Relaxed point defects in Ti4N3Ge2 (Cmce)

Each is one defect in a periodic cell, named by the atoms that it adds and removes. Nearby atoms may have rearranged, and its site needn't be the most stable one. Unless it was free, the lattice is the bulk crystal's, which may come from another functional.

One Ge vacancy (Ge35N54Ti72), relaxed in r2SCAN:
161
Lattice="4.5193 -7.7757 0 -4.5193 -7.7757 0 0 0 -27.528" pbc="T T T"
N -0.212 -13.039 -27.464
N -1.717 -10.451 -27.459
N 1.299 -10.444 -27.456
N -3.221 -7.862 -27.464
N -0.204 -7.86 -27.456
N 2.801 -7.86 -27.456
N -1.71 -5.263 -27.464
N 1.299 -5.262 -27.459
N -0.205 -2.676 -27.459
Ti -0.206 -11.308 -26.212
Ti -1.71 -8.722 -26.212
Ti 1.299 -8.72 -26.202
Ti -3.221 -6.129 -26.23
Ti -0.204 -6.132 -26.211
Ti 2.802 -6.132 -26.211
Ti -1.716 -3.532 -26.211
Ti 1.299 -3.538 -26.196
Ti -0.213 -0.947 -26.212
N -0.214 -14.771 -25.024
N -1.704 -12.181 -24.99
N 1.299 -12.168 -25.024
N -3.221 -9.573 -24.99
N -0.202 -9.58 -24.985
N 2.799 -9.58 -24.985
N -1.708 -6.995 -25.024
N 1.299 -6.999 -24.985
N -0.218 -4.406 -24.99
Ti -0.198 -13.044 -23.902
Ti -3.221 -7.844 -23.905
Ti -1.725 -5.269 -23.902
Ti 1.299 -10.467 -23.815
Ti -1.703 -10.441 -23.833
Ti -0.226 -7.845 -23.815
Ti 2.824 -7.845 -23.815
Ti 1.299 -5.276 -23.832
Ti -0.219 -2.666 -23.832
Ge -0.146 -11.48 -21.813
Ge 1.299 -8.712 -21.812
Ge -1.843 -8.585 -21.813
Ge -0.385 -6.086 -21.813
Ge 2.981 -6.086 -21.813
Ge -1.773 -3.704 -21.813
Ge 1.3 -3.535 -21.819
Ge -0.079 -0.809 -21.814
Ge -3.219 -6.122 -19.481
Ge -0.193 -11.354 -19.357
Ge -1.748 -8.678 -19.356
Ge 1.301 -8.713 -19.364
Ge -0.259 -6.111 -19.356
Ge 2.862 -6.112 -19.356
Ge -1.726 -3.579 -19.357
Ge 1.299 -3.535 -19.359
Ge -0.167 -0.902 -19.357
Ti -0.195 -13.042 -17.281
Ti 1.302 -10.454 -17.323
Ti -1.708 -10.443 -17.312
Ti -3.217 -7.843 -17.28
Ti -0.213 -7.849 -17.321
Ti 2.816 -7.849 -17.321
Ti -1.721 -5.267 -17.281
Ti 1.302 -5.267 -17.313
Ti -0.209 -2.668 -17.312
N -1.716 -12.172 -16.152
N -3.218 -9.587 -16.152
N -0.203 -9.581 -16.156
N 2.806 -9.581 -16.156
N 1.302 -6.993 -16.156
N -0.201 -4.396 -16.152
N -0.207 -14.767 -16.14
N 1.302 -12.171 -16.14
N -1.709 -6.992 -16.14
Ti 1.302 -8.719 -14.952
Ti 1.301 -3.535 -14.951
Ti -0.204 -11.31 -14.941
Ti -1.709 -8.718 -14.94
Ti -3.218 -6.127 -14.93
Ti -0.205 -6.129 -14.941
Ti 2.809 -6.129 -14.94
Ti -1.713 -3.534 -14.941
Ti -0.206 -0.942 -14.941
N -0.207 -13.038 -13.692
N -1.712 -10.448 -13.694
N 1.301 -10.445 -13.697
N -3.218 -7.859 -13.692
N -0.202 -7.857 -13.697
N 2.806 -7.857 -13.697
N -1.708 -5.262 -13.692
N 1.302 -5.263 -13.694
N -0.204 -2.673 -13.694
Ti -0.206 -14.768 -12.442
Ti -1.712 -12.177 -12.441
Ti 1.302 -12.175 -12.442
Ti -3.217 -9.583 -12.441
Ti -0.204 -9.583 -12.445
Ti 2.808 -9.584 -12.445
Ti -1.711 -6.993 -12.442
Ti 1.302 -6.993 -12.445
Ti -0.205 -4.4 -12.441
N -0.205 -11.312 -11.242
N -1.71 -8.721 -11.242
N 1.302 -8.721 -11.241
N -3.218 -6.129 -11.241
N -0.204 -6.13 -11.242
N 2.807 -6.13 -11.241
N -1.711 -3.536 -11.242
N 1.302 -3.537 -11.243
N -0.206 -0.946 -11.242
Ti -0.202 -13.041 -10.081
Ti -1.712 -10.452 -10.082
Ti 1.301 -10.447 -10.081
Ti -3.22 -7.855 -10.081
Ti -0.203 -7.858 -10.081
Ti 2.807 -7.86 -10.081
Ti -1.713 -5.268 -10.081
Ti 1.3 -5.264 -10.082
Ti -0.201 -2.674 -10.082
Ge -0.224 -14.769 -8.042
Ge -1.705 -12.199 -8.043
Ge 1.311 -12.165 -8.042
Ge -3.205 -9.572 -8.043
Ge -0.221 -9.587 -8.042
Ge 2.819 -9.607 -8.042
Ge -1.709 -7.013 -8.042
Ge 1.309 -6.985 -8.042
Ge -0.224 -4.405 -8.043
Ge -0.198 -14.774 -5.584
Ge -1.718 -12.172 -5.585
Ge 1.291 -12.186 -5.584
Ge -3.226 -9.597 -5.585
Ge -0.197 -9.591 -5.585
Ge 2.808 -9.583 -5.585
Ge -1.716 -6.986 -5.584
Ge 1.293 -7.009 -5.585
Ge -0.195 -4.412 -5.585
Ti -0.209 -13.043 -3.544
Ti 1.3 -10.451 -3.543
Ti -1.714 -10.449 -3.542
Ti -3.219 -7.859 -3.544
Ti -0.209 -7.86 -3.543
Ti 2.806 -7.858 -3.542
Ti -1.714 -5.266 -3.544
Ti 1.3 -5.27 -3.541
Ti -0.209 -2.677 -3.541
N -0.208 -11.312 -2.384
N -1.713 -8.723 -2.383
N 1.299 -8.722 -2.382
N -3.221 -6.13 -2.385
N -0.206 -6.13 -2.383
N 2.803 -6.13 -2.383
N -1.714 -3.537 -2.383
N 1.299 -3.539 -2.381
N -0.209 -0.948 -2.383
Ti -0.209 -14.77 -1.188
Ti -1.714 -12.177 -1.189
Ti 1.299 -12.175 -1.188
Ti -3.221 -9.585 -1.189
Ti -0.205 -9.584 -1.183
Ti 2.802 -9.584 -1.182
Ti -1.712 -6.994 -1.188
Ti 1.299 -6.997 -1.182
Ti -0.208 -4.402 -1.189
